Relaxed structures from a DFT study of interstitial B at the 30° Shockley partial in Si (Fd-3m)

They can include metastable forms and reference structures, such as a clean host or a free molecule. Learned potentials proposed many of the starting structures, and made any amorphous part.

The defect in the perfect supercell (BSi576, charge -1), relaxed in r2SCAN:
577
Lattice="20.0042 -18.8602 0 20.0042 18.8602 0 0 0 15.3993" pbc="T T T"
Si 20.007 -16.497 0.003
Si 22.228 -15.714 -0.001
Si 15.56 -13.348 0.005
Si 17.784 -12.566 0
Si 11.111 -10.212 0.003
Si 13.334 -9.428 0
Si 8.886 -6.287 0.001
Si 8.887 -3.93 -0.001
Si 35.56 -3.923 0.009
Si 4.438 -3.146 0.002
Si 4.441 -0.788 0
Si 37.79 -0.777 0.011
Si 31.107 -0.719 0.045
Si 0.003 0.004 0.007
Si 26.677 0.001 0.002
Si 33.344 0.036 0.021
Si 26.673 2.359 0.003
Si 33.339 2.383 0.018
Si 22.227 3.143 -0.001
Si 28.893 3.151 0.008
Si 35.566 3.159 0.008
Si 22.223 5.501 -0.001
Si 28.892 5.507 0.005
Si 24.446 6.287 0.002
Si 31.115 6.292 0.005
Si 24.445 8.645 0.003
Si 19.996 9.431 0.001
Si 26.667 9.432 0.004
Si 19.992 11.79 0.004
Si 26.667 11.789 0.003
Si 22.217 12.571 0.004
Si 22.219 14.929 0.004
Si 17.777 15.723 0.014
Si 31.08 -3.052 0.09
Si 13.42 11.802 0.117
Si 15.624 12.57 0.086
Si 18.893 -15.713 1.928
Si 18.894 -13.356 1.924
Si 25.564 -13.359 1.916
Si 14.446 -12.565 1.929
Si 21.117 -12.571 1.921
Si 14.447 -10.21 1.926
Si 21.119 -10.214 1.918
Si 27.788 -10.214 1.908
Si 9.998 -9.427 1.928
Si 16.67 -9.427 1.922
Si 23.342 -9.429 1.913
Si 9.999 -7.071 1.926
Si 16.671 -7.071 1.92
Si 23.359 -7.071 1.906
Si 30.012 -7.069 1.895
Si 12.222 -6.287 1.923
Si 18.895 -6.288 1.916
Si 25.591 -6.29 1.891
Si 32.222 -6.27 1.95
Si 5.552 -3.929 1.927
Si 12.224 -3.93 1.921
Si 18.896 -3.933 1.917
Si 25.568 -3.93 1.92
Si 7.775 -3.144 1.924
Si 14.447 -3.146 1.919
Si 21.119 -3.145 1.918
Si 27.79 -3.145 1.922
Si 34.461 -3.133 1.937
Si 1.114 -0.783 1.931
Si 7.777 -0.787 1.922
Si 14.448 -0.789 1.917
Si 21.119 -0.788 1.919
Si 27.79 -0.782 1.927
Si 34.451 -0.775 1.938
Si 3.335 0.002 1.927
Si 10.001 -0.002 1.919
Si 16.672 -0.005 1.917
Si 23.341 -0.001 1.922
Si 36.675 0.007 1.935
Si 3.336 2.359 1.924
Si 10.003 2.356 1.916
Si 16.671 2.352 1.914
Si 23.339 2.357 1.923
Si 29.997 2.392 1.949
Si 36.675 2.364 1.932
Si 5.558 3.144 1.92
Si 12.226 3.143 1.913
Si 18.893 3.142 1.92
Si 25.561 3.145 1.927
Si 32.225 3.163 1.941
Si 12.227 5.502 1.907
Si 18.89 5.5 1.921
Si 25.558 5.502 1.928
Si 32.226 5.516 1.935
Si 7.782 6.288 1.912
Si 14.448 6.297 1.905
Si 21.112 6.287 1.924
Si 27.78 6.291 1.931
Si 21.11 8.645 1.926
Si 27.779 8.648 1.929
Si 14.441 8.661 1.886
Si 10.007 9.433 1.902
Si 16.674 9.435 1.927
Si 23.333 9.43 1.928
Si 23.332 11.788 1.93
Si 25.555 12.573 1.928
Si 18.897 14.936 1.937
Si 21.117 15.72 1.933
Si 32.234 -3.91 1.953
Si 29.998 0.046 1.96
Si 16.735 11.791 1.99
Si 18.937 12.578 1.959
Si 22.226 -15.717 3.848
Si 22.227 -13.359 3.845
Si 17.78 -12.571 3.849
Si 24.45 -12.573 3.841
Si 17.782 -10.214 3.846
Si 24.452 -10.216 3.838
Si 20.005 -9.43 3.842
Si 26.675 -9.43 3.834
Si 13.335 -7.071 3.848
Si 20.01 -7.073 3.837
Si 26.677 -7.072 3.831
Si 15.558 -6.288 3.844
Si 22.235 -6.289 3.83
Si 28.9 -6.287 3.822
Si 8.887 -3.929 3.849
Si 15.56 -3.932 3.843
Si 22.23 -3.931 3.843
Si 28.901 -3.928 3.849
Si 11.111 -3.145 3.846
Si 17.784 -3.15 3.841
Si 24.453 -3.146 3.844
Si 11.113 -0.788 3.843
Si 17.786 -0.795 3.838
Si 24.452 -0.787 3.847
Si 6.668 0 3.848
Si 13.336 -0.003 3.841
Si 20.007 -0.003 3.843
Si 6.669 2.357 3.844
Si 13.337 2.354 3.837
Si 20.006 2.354 3.844
Si 8.892 3.143 3.841
Si 15.559 3.141 3.836
Si 22.227 3.143 3.848
Si 8.893 5.5 3.837
Si 15.558 5.501 3.831
Si 22.224 5.501 3.85
Si 11.116 6.287 3.832
Si 17.782 6.284 3.848
Si 11.117 8.646 3.828
Si 13.339 9.434 3.823
Si 20.003 -16.502 3.852
Si 15.557 -13.355 3.853
Si 11.11 -10.209 3.854
Si 13.334 -9.427 3.851
Si 8.886 -6.286 3.851
Si 35.563 -3.927 3.865
Si 4.444 -3.143 3.854
Si 31.121 -3.134 3.875
Si 4.445 -0.786 3.852
Si 31.117 -0.775 3.866
Si 37.784 -0.785 3.859
Si -0.001 0 3.856
Si 26.674 0.001 3.851
Si 33.341 0.006 3.864
Si 26.671 2.36 3.854
Si 33.338 2.364 3.86
Si 35.562 3.148 3.857
Si 28.887 3.163 3.87
Si 28.888 5.516 3.863
Si 24.447 6.288 3.853
Si 31.113 6.297 3.858
Si 17.778 8.642 3.851
Si 24.445 8.646 3.854
Si 20.002 9.43 3.854
Si 26.667 9.433 3.854
Si 13.345 11.794 3.851
Si 20.027 11.788 3.88
Si 26.667 11.79 3.854
Si 15.571 12.575 3.881
Si 22.242 12.573 3.869
Si 22.226 14.931 3.859
Si 17.782 15.717 3.863
Si 30.01 -7.075 5.747
Si 14.448 8.638 5.748
Si 18.89 -15.717 5.777
Si 18.891 -13.36 5.774
Si 25.561 -13.361 5.766
Si 14.445 -12.571 5.778
Si 21.113 -12.575 5.77
Si 14.445 -10.214 5.775
Si 21.115 -10.217 5.767
Si 27.785 -10.218 5.759
Si 9.997 -9.425 5.778
Si 16.669 -9.43 5.771
Si 23.337 -9.432 5.763
Si 9.998 -7.069 5.776
Si 16.671 -7.073 5.768
Si 23.334 -7.074 5.759
Si 12.222 -6.286 5.773
Si 18.895 -6.289 5.763
Si 25.554 -6.289 5.752
Si 32.234 -6.29 5.767
Si 5.554 -3.93 5.779
Si 12.223 -3.931 5.771
Si 18.895 -3.932 5.767
Si 25.563 -3.931 5.77
Si 32.23 -3.93 5.798
Si 7.776 -3.145 5.775
Si 14.447 -3.147 5.768
Si 21.118 -3.146 5.768
Si 27.787 -3.145 5.774
Si 34.454 -3.146 5.793
Si 1.108 -0.788 5.78
Si 7.778 -0.788 5.772
Si 14.449 -0.792 5.764
Si 21.118 -0.789 5.769
Si 27.785 -0.786 5.777
Si 34.449 -0.787 5.789
Si 3.33 -0.002 5.776
Si 10.001 -0.003 5.769
Si 16.674 -0.012 5.761
Si 23.341 -0.002 5.772
Si 30.007 0.001 5.792
Si 36.672 -0.001 5.785
Si 16.676 2.341 5.754
Si 3.332 2.356 5.773
Si 10.002 2.354 5.765
Si 23.337 2.356 5.774
Si 30.004 2.361 5.787
Si 36.672 2.357 5.781
Si 5.555 3.141 5.769
Si 12.226 3.138 5.762
Si 18.895 3.138 5.768
Si 25.559 3.144 5.779
Si 32.226 3.149 5.784
Si 12.226 5.496 5.757
Si 18.893 5.496 5.772
Si 25.557 5.502 5.779
Si 32.225 5.506 5.78
Si 7.78 6.284 5.762
Si 14.45 6.279 5.756
Si 21.114 6.286 5.775
Si 27.776 6.298 5.785
Si 21.111 8.644 5.78
Si 27.777 8.653 5.781
Si 10.005 9.426 5.755
Si 16.669 9.431 5.777
Si 23.334 9.43 5.78
Si 16.665 11.79 5.813
Si 23.341 11.788 5.794
Si 18.89 12.57 5.793
Si 25.561 12.573 5.784
Si 18.889 14.929 5.79
Si 21.111 15.714 5.783
Si 20 -16.506 7.702
Si 22.223 -15.72 7.698
Si 15.556 -13.359 7.702
Si 22.223 -13.363 7.694
Si 17.779 -12.573 7.699
Si 24.445 -12.578 7.69
Si 11.11 -10.211 7.702
Si 17.78 -10.216 7.696
Si 24.447 -10.22 7.687
Si 13.334 -9.427 7.699
Si 20.002 -9.431 7.692
Si 26.669 -9.436 7.683
Si 13.336 -7.071 7.697
Si 20.001 -7.074 7.69
Si 26.659 -7.078 7.674
Si 8.889 -6.287 7.703
Si 15.56 -6.287 7.694
Si 22.222 -6.288 7.685
Si 28.877 -6.295 7.661
Si 8.888 -3.93 7.7
Si 15.559 -3.931 7.693
Si 22.229 -3.931 7.693
Si 28.896 -3.936 7.7
Si 35.557 -3.94 7.72
Si 31.122 -3.155 7.731
Si 4.438 -3.147 7.704
Si 11.111 -3.147 7.696
Si 17.783 -3.147 7.692
Si 24.453 -3.145 7.696
Si 4.441 -0.79 7.701
Si 11.113 -0.792 7.692
Si 17.784 -0.79 7.691
Si 24.452 -0.787 7.698
Si 31.118 -0.792 7.717
Si 37.78 -0.791 7.711
Si 6.664 -0.004 7.697
Si 13.336 -0.009 7.689
Si 20.006 -0.004 7.694
Si 26.676 -0.003 7.704
Si 33.337 0.002 7.713
Si 13.338 2.345 7.684
Si 6.666 2.353 7.693
Si 20.004 2.353 7.695
Si 26.672 2.356 7.703
Si 33.337 2.36 7.708
Si 8.889 3.137 7.69
Si 15.567 3.116 7.676
Si 22.226 3.142 7.699
Si 28.893 3.149 7.709
Si 35.56 3.144 7.706
Si 8.89 5.494 7.686
Si 15.57 5.463 7.665
Si 22.223 5.5 7.701
Si 28.891 5.506 7.705
Si 11.113 6.277 7.681
Si 17.78 6.284 7.694
Si 24.446 6.287 7.704
Si 31.114 6.293 7.704
Si 11.115 8.634 7.679
Si 17.774 8.645 7.706
Si 24.445 8.645 7.705
Si 13.34 9.414 7.676
Si 19.996 9.431 7.702
Si 26.667 9.434 7.706
Si 13.345 11.775 7.674
Si 19.981 11.79 7.729
Si 26.671 11.79 7.708
Si 15.565 12.561 7.75
Si 22.211 12.569 7.712
Si 22.219 14.927 7.709
Si 17.774 15.71 7.716
Si 19.998 18.856 7.705
Si 18.889 -15.718 9.626
Si 18.89 -13.36 9.623
Si 25.556 -13.367 9.614
Si 14.446 -12.568 9.626
Si 21.112 -12.576 9.619
Si 14.446 -10.212 9.624
Si 21.113 -10.218 9.616
Si 27.779 -10.226 9.607
Si 9.999 -9.428 9.627
Si 16.67 -9.428 9.621
Si 23.335 -9.433 9.612
Si 10.001 -7.071 9.627
Si 16.671 -7.072 9.62
Si 23.331 -7.075 9.608
Si 29.975 -7.087 9.577
Si 12.225 -6.287 9.623
Si 18.894 -6.288 9.617
Si 25.55 -6.291 9.601
Si 32.19 -6.317 9.554
Si 5.55 -3.931 9.628
Si 12.224 -3.931 9.621
Si 18.895 -3.931 9.618
Si 25.566 -3.932 9.62
Si 27.793 -3.151 9.63
Si 7.774 -3.148 9.624
Si 14.447 -3.146 9.619
Si 21.118 -3.145 9.619
Si 34.451 -3.144 9.643
Si 1.104 -0.793 9.63
Si 7.775 -0.792 9.621
Si 14.448 -0.79 9.617
Si 21.118 -0.788 9.62
Si 27.79 -0.79 9.629
Si 34.444 -0.786 9.639
Si 3.326 -0.006 9.625
Si 9.999 -0.009 9.617
Si 16.672 -0.006 9.616
Si 23.341 -0.002 9.623
Si 30.011 0.006 9.639
Si 36.668 -0.002 9.636
Si 9.999 2.345 9.613
Si 16.672 2.349 9.613
Si 3.329 2.352 9.622
Si 23.338 2.356 9.624
Si 30.005 2.364 9.633
Si 36.671 2.356 9.63
Si 5.552 3.136 9.618
Si 12.224 3.125 9.608
Si 18.892 3.14 9.619
Si 25.561 3.143 9.628
Si 32.227 3.154 9.63
Si 12.226 5.477 9.601
Si 18.889 5.497 9.62
Si 25.558 5.501 9.628
Si 32.226 5.509 9.627
Si 14.461 6.228 9.582
Si 7.774 6.276 9.61
Si 21.111 6.287 9.625
Si 27.78 6.29 9.63
Si 14.483 8.565 9.556
Si 21.107 8.645 9.628
Si 27.78 8.647 9.629
Si 9.998 9.414 9.602
Si 16.665 9.445 9.624
Si 23.33 9.43 9.629
Si 23.329 11.788 9.633
Si 18.836 12.559 9.648
Si 25.552 12.573 9.63
Si 18.877 14.918 9.643
Si 21.1 15.708 9.633
Si 32.236 -3.954 9.657
Si 16.589 11.806 9.74
Si 13.172 11.566 11.432
Si 22.223 -15.721 11.547
Si 22.224 -13.363 11.544
Si 17.782 -12.569 11.548
Si 24.446 -12.58 11.539
Si 17.782 -10.213 11.546
Si 24.445 -10.222 11.536
Si 13.335 -9.428 11.549
Si 20.006 -9.429 11.543
Si 26.666 -9.44 11.532
Si 13.336 -7.072 11.548
Si 20.008 -7.072 11.542
Si 26.653 -7.08 11.523
Si 15.559 -6.287 11.546
Si 22.232 -6.288 11.54
Si 28.866 -6.307 11.497
Si 8.887 -3.93 11.549
Si 15.559 -3.931 11.544
Si 22.231 -3.93 11.543
Si 11.111 -3.146 11.546
Si 17.783 -3.146 11.543
Si 24.454 -3.145 11.546
Si 11.112 -0.79 11.543
Si 17.783 -0.79 11.542
Si 24.454 -0.787 11.547
Si 6.659 -0.011 11.546
Si 13.335 -0.005 11.541
Si 20.006 -0.002 11.544
Si 6.658 2.343 11.543
Si 13.336 2.351 11.538
Si 20.004 2.355 11.545
Si 8.88 3.121 11.538
Si 15.56 3.134 11.539
Si 22.226 3.143 11.548
Si 8.876 5.471 11.532
Si 15.558 5.489 11.534
Si 22.223 5.501 11.549
Si 11.096 6.242 11.523
Si 17.777 6.286 11.543
Si 11.092 8.583 11.519
Si 17.771 8.643 11.544
Si 13.338 9.261 11.455
Si 20.001 -16.505 11.551
Si 15.558 -13.353 11.55
Si 11.111 -10.212 11.552
Si 8.886 -6.287 11.55
Si 28.901 -3.947 11.556
Si 35.517 -3.919 11.59
Si 4.435 -3.149 11.552
Si 31.121 -3.144 11.579
Si 4.437 -0.793 11.55
Si 31.122 -0.785 11.563
Si 37.777 -0.791 11.561
Si 26.677 -0.001 11.552
Si 33.344 0.016 11.564
Si 26.673 2.357 11.552
Si 33.338 2.369 11.554
Si 28.894 3.149 11.557
Si 35.564 3.152 11.555
Si 28.892 5.505 11.555
Si 24.446 6.287 11.552
Si 31.115 6.291 11.554
Si 24.444 8.645 11.553
Si 19.993 9.431 11.552
Si 26.667 9.432 11.553
Si 19.984 11.789 11.557
Si 26.667 11.789 11.553
Si 22.21 12.569 11.556
Si 22.216 14.926 11.556
Si 17.751 15.705 11.559
Si 19.995 18.855 11.553
Si 15.326 12.588 11.713
B 31.914 -6.841 12.879
Si 30.039 -7.147 13.354
Si 14.446 8.632 13.438
Si 9.97 9.37 13.434
Si 18.91 -15.691 13.476
Si 25.55 -13.376 13.465
Si 18.904 -13.34 13.473
Si 14.447 -12.569 13.477
Si 21.124 -12.563 13.47
Si 27.76 -10.252 13.457
Si 14.447 -10.213 13.474
Si 21.122 -10.208 13.467
Si 9.999 -9.428 13.477
Si 16.671 -9.428 13.471
Si 23.344 -9.427 13.464
Si 9.999 -7.071 13.475
Si 16.672 -7.072 13.47
Si 23.348 -7.07 13.465
Si 12.223 -6.287 13.473
Si 18.896 -6.288 13.468
Si 25.573 -6.288 13.462
Si 5.551 -3.931 13.476
Si 12.223 -3.93 13.471
Si 18.896 -3.931 13.468
Si 25.569 -3.93 13.47
Si 7.774 -3.146 13.474
Si 14.447 -3.146 13.469
Si 21.119 -3.145 13.469
Si 27.792 -3.144 13.473
Si 34.491 -3.006 13.501
Si 1.102 -0.792 13.478
Si 7.776 -0.79 13.471
Si 14.448 -0.789 13.467
Si 21.118 -0.787 13.469
Si 27.79 -0.786 13.477
Si 34.5 -0.678 13.497
Si 3.325 -0.007 13.475
Si 9.999 -0.005 13.469
Si 16.671 -0.005 13.467
Si 23.341 -0.001 13.472
Si 30.01 0.008 13.487
Si 36.715 0.06 13.486
Si 3.326 2.349 13.473
Si 9.999 2.351 13.465
Si 16.671 2.352 13.465
Si 23.339 2.357 13.473
Si 30.006 2.365 13.483
Si 36.697 2.401 13.481
Si 5.548 3.13 13.469
Si 12.223 3.136 13.463
Si 18.892 3.142 13.469
Si 25.561 3.144 13.477
Si 32.229 3.151 13.483
Si 12.221 5.492 13.456
Si 18.888 5.5 13.47
Si 25.558 5.502 13.477
Si 32.227 5.507 13.479
Si 7.766 6.258 13.459
Si 14.445 6.278 13.46
Si 21.111 6.287 13.474
Si 27.78 6.291 13.479
Si 21.107 8.645 13.475
Si 27.779 8.647 13.478
Si 16.666 9.432 13.468
Si 23.331 9.43 13.477
Si 16.631 11.788 13.509
Si 23.33 11.787 13.478
Si 18.861 12.566 13.479
Si 25.553 12.572 13.477
Si 18.875 14.926 13.482
Si 21.1 15.71 13.479
Si 33.275 -5.695 13.629
Si 32.243 -3.641 13.584
Si 28.979 -6.289 15.324
Si 22.23 -13.356 15.395
Si 24.453 -12.572 15.391
Si 17.784 -10.211 15.397
Si 24.456 -10.212 15.389
Si 20.007 -9.428 15.393
Si 26.68 -9.427 15.382
Si 13.335 -7.071 15.397
Si 20.01 -7.072 15.392
Si 26.731 -7.066 15.364
Si 15.559 -6.287 15.394
Si 22.233 -6.287 15.389
Si 15.559 -3.931 15.393
Si 22.233 -3.93 15.393
Si 28.903 -3.929 15.397
Si 11.111 -3.146 15.396
Si 17.783 -3.146 15.392
Si 24.456 -3.145 15.394
Si 11.112 -0.789 15.394
Si 17.784 -0.79 15.392
Si 24.454 -0.787 15.397
Si 6.665 -0.003 15.396
Si 13.335 -0.004 15.392
Si 20.006 -0.002 15.394
Si 6.666 2.354 15.394
Si 13.336 2.353 15.389
Si 20.004 2.356 15.394
Si 8.89 3.14 15.39
Si 15.559 3.138 15.389
Si 8.891 5.497 15.386
Si 15.557 5.495 15.385
Si 11.114 6.288 15.38
Si 17.778 6.287 15.395
Si 11.103 8.647 15.369
Si 17.773 8.645 15.396
Si 13.323 9.45 15.351
